Relaxed crystal structures

SrHf4S8 (C2/m), relaxed in r2SCAN+rVV10:
{"group": "C2/m", "cell": {"a": 12.439, "b": 7.186, "c": 9.465, "beta": 130.19}, "sites": [["Sr", "2a", 0, 0, 0], ["Hf", "4h", 0, 0.2558, 0.5], ["Hf", "4i", 0.258, 0, 0.5122], ["S", "4i", 0.0141, 0, 0.6994], ["S", "4i", 0.4783, 0, 0.2893], ["S", "8j", 0.2318, 0.247, 0.2926]]}

LiSr3Tl (Cmcm), relaxed in r2SCAN+rVV10:
{"group": "Cmcm", "cell": {"a": 5.791, "b": 22.631, "c": 5.8}, "sites": [["Li", "4c", 0, 0.1614, 0.25], ["Sr", "4c", 0, 0.5731, 0.25], ["Sr", "4c", 0, 0.7497, 0.25], ["Sr", "4c", 0, 0.9267, 0.25], ["Tl", "4c", 0, 0.3405, 0.25]]}

LiSr3Tl (Pmmn), relaxed in r2SCAN+rVV10:
{"group": "Pmmn", "origin": 2, "cell": {"a": 5.46, "b": 9.707, "c": 7.415}, "sites": [["Sr", "2a", 0.25, 0.25, 0.7464], ["Sr", "4e", 0.25, 0.0475, 0.2764], ["Tl", "2b", 0.25, 0.75, 0.5412], ["Li", "2b", 0.25, 0.75, 0.9166]]}

Sr2Zn3Si (Fmmm), relaxed in r2SCAN+rVV10:
{"group": "Fmmm", "cell": {"a": 8.678, "b": 8.818, "c": 15.085}, "sites": [["Sr", "8f", 0.25, 0.25, 0.25], ["Sr", "8g", 0.2381, 0, 0], ["Zn", "8i", 0, 0, 0.1711], ["Zn", "16m", 0, 0.242, 0.4162], ["Si", "8i", 0, 0, 0.3344]]}

NaSrZn3Si (Fmmm), relaxed in r2SCAN+rVV10:
{"group": "Fmmm", "cell": {"a": 8.051, "b": 8.759, "c": 15.084}, "sites": [["Sr", "8f", 0.25, 0.25, 0.25], ["Na", "8g", 0.243, 0, 0], ["Zn", "8i", 0, 0, 0.1644], ["Zn", "16m", 0, 0.2424, 0.4178], ["Si", "8i", 0, 0, 0.3368]]}

SrZn2Al4 (Cmmm), relaxed in r2SCAN+rVV10:
{"group": "Cmmm", "cell": {"a": 4.272, "b": 15.133, "c": 4.108}, "sites": [["Sr", "2a", 0, 0, 0], ["Zn", "4j", 0, 0.4158, 0.5], ["Al", "4i", 0, 0.3103, 0], ["Al", "4j", 0, 0.1852, 0.5]]}

Sr3Pt3Zn (Cmcm), relaxed in r2SCAN+rVV10:
{"group": "Cmcm", "cell": {"a": 4.352, "b": 10.882, "c": 14.254}, "sites": [["Sr", "4c", 0, -0.0008, 0.25], ["Sr", "8f", 0, 0.2825, 0.105], ["Pt", "4c", 0, 0.6959, 0.25], ["Pt", "8f", 0, 0.4275, 0.5829], ["Zn", "4a", 0, 0, 0]]}

SrLaCuGaO5 (Cc), relaxed in r2SCAN+rVV10:
{"group": "Cc", "cell": {"a": 17.361, "b": 5.51, "c": 5.315, "beta": 107.6}, "sites": [["Sr", "4a", 0, 0.2359, 0], ["La", "4a", 0.214, 0.2653, 0.2119], ["Cu", "4a", 0.1064, 0.2485, 0.6063], ["Ga", "4a", 0.3613, 0.1835, 0.8194], ["O", "4a", 0.1108, 0.4955, 0.3568], ["O", "4a", 0.1212, 0.0007, 0.8721], ["O", "4a", 0.2621, 0.3134, 0.7941], ["O", "4a", 0.3544, 0.1318, 0.4572], ["O", "4a", 0.4623, 0.292, 0.9819]]}

NaSrZn2GaSi (Fmmm), relaxed in r2SCAN+rVV10:
{"group": "Fmmm", "cell": {"a": 9.018, "b": 8.493, "c": 14.631}, "sites": [["Sr", "8f", 0.25, 0.25, 0.25], ["Na", "8g", 0.2507, 0, 0], ["Ga", "8i", 0, 0, 0.164], ["Zn", "16m", 0, 0.2429, 0.4168], ["Si", "8i", 0, 0, 0.3297]]}

Sr2Zn2GaSi (Fmmm), relaxed in r2SCAN+rVV10:
{"group": "Fmmm", "cell": {"a": 9.082, "b": 8.599, "c": 14.978}, "sites": [["Sr", "8f", 0.25, 0.25, 0.25], ["Sr", "8g", 0.2487, 0, 0], ["Ga", "8i", 0, 0, 0.1682], ["Zn", "16m", 0, 0.2457, 0.4155], ["Si", "8i", 0, 0, 0.3316]]}
